Relaxed point defects in Zr3N (R-3c)

Each is one defect in a periodic cell, named by the atoms that it adds and removes. Nearby atoms may have rearranged, and its site needn't be the most stable one. Unless it was free, the lattice is the bulk crystal's, which may come from another functional.

Pb in place of one Zr atom (N12PbZr35), relaxed in r2SCAN:
48
Lattice="2.836 8.1868 -5.2393 8.5079 1.6374 5.2393 8.5079 -1.6374 -5.2393" pbc="T T T"
Zr 10.315 4.824 -6.591
Pb 13.041 6.549 -6.552
Zr 10.499 1.67 -6.548
Zr 7.631 6.55 -6.55
N 11.359 3.324 -5.259
N 8.474 8.185 -5.22
Zr 6.631 4.836 -4.025
Zr 3.83 6.56 -3.955
Zr 15.126 6.652 -3.968
Zr 9.387 -0.043 -3.922
Zr 6.691 1.693 -3.92
Zr 12.346 1.759 -3.939
Zr 3.852 3.191 -3.945
Zr 9.519 3.179 -3.926
Zr 15.183 3.171 -3.932
Zr 12.207 4.969 -3.942
Zr 9.485 6.632 -3.915
Zr 6.62 8.078 -3.893
Zr 17.997 8.109 -3.943
Zr 12.332 8.178 -3.906
N 5.764 6.29 -2.759
N 8.541 1.595 -2.605
N 14.169 1.63 -2.604
N 2.825 1.675 -2.582
N 11.337 6.577 -2.628
N 16.979 6.554 -2.643
Zr 1.853 0.09 -1.283
Zr 7.489 0.083 -1.265
Zr 13.148 0.064 -1.326
Zr 4.679 1.585 -1.275
Zr 10.39 1.58 -1.298
Zr 16.017 1.55 -1.303
Zr 7.701 3.24 -1.285
Zr 13.335 3.275 -1.333
Zr 4.718 4.973 -1.31
Zr 10.353 4.986 -1.322
Zr 16.02 4.969 -1.349
Zr 7.484 6.475 -1.3
Zr 13.2 6.471 -1.335
Zr 10.48 8.187 -1.309
N 8.508 4.913 -0.02
N 14.179 4.879 -0.027
N 11.338 9.8 0.01
N 11.434 0.251 0.143
Zr 6.504 1.632 1.328
Zr 9.517 3.382 1.33
Zr 9.341 6.552 1.287
Zr 12.286 1.706 1.413

Pb in place of one N atom (N11PbZr36), relaxed in r2SCAN:
48
Lattice="2.836 8.1868 -5.2393 8.5079 1.6374 5.2393 8.5079 -1.6374 -5.2393" pbc="T T T"
Zr 10.494 1.531 -6.499
Zr 10.329 4.775 -6.537
Zr 13.306 6.539 -6.505
Zr 7.747 6.552 -6.506
N 11.316 3.308 -5.258
N 5.69 3.262 -5.225
Zr 6.763 1.688 -3.985
Zr 12.322 1.818 -3.965
Zr 15.1 3.281 -4.029
Zr 6.607 8.037 -3.975
Zr 3.88 3.119 -3.914
Zr 9.496 3.27 -3.903
Zr 6.522 4.87 -3.927
Zr 12.16 4.965 -3.929
Zr 9.478 6.6 -3.926
Zr 15.101 6.67 -3.903
Zr 12.315 8.118 -3.933
Zr 17.822 8.072 -3.806
Zr 3.738 6.211 -3.71
Zr 9.876 0.286 -3.447
N 14.074 1.69 -2.692
N 5.642 6.532 -2.612
N 16.957 6.501 -2.604
N 11.324 6.565 -2.615
N 8.528 1.691 -2.539
Zr 15.898 1.88 -1.627
Zr 13.116 0.105 -1.394
Zr 10.247 8.101 -1.439
Zr 7.577 0.07 -1.274
Zr 4.748 1.532 -1.331
Zr 7.627 3.293 -1.317
Zr 13.285 3.342 -1.327
Zr 4.684 4.942 -1.262
Zr 10.321 5.015 -1.261
Zr 15.975 4.992 -1.324
Zr 7.496 6.479 -1.334
Zr 13.102 6.462 -1.265
Zr 10.393 1.708 -1.153
N 5.717 0.005 0.009
N 11.321 0.026 0.004
Pb 0.341 0.288 0.003
N 8.469 4.898 0.005
Zr 12.351 1.631 1.214
Zr 6.484 1.653 1.281
Zr 9.476 3.334 1.312
Zr 9.286 6.512 1.352
N 11.369 3.232 2.594
Zr 10.825 1.35 3.548
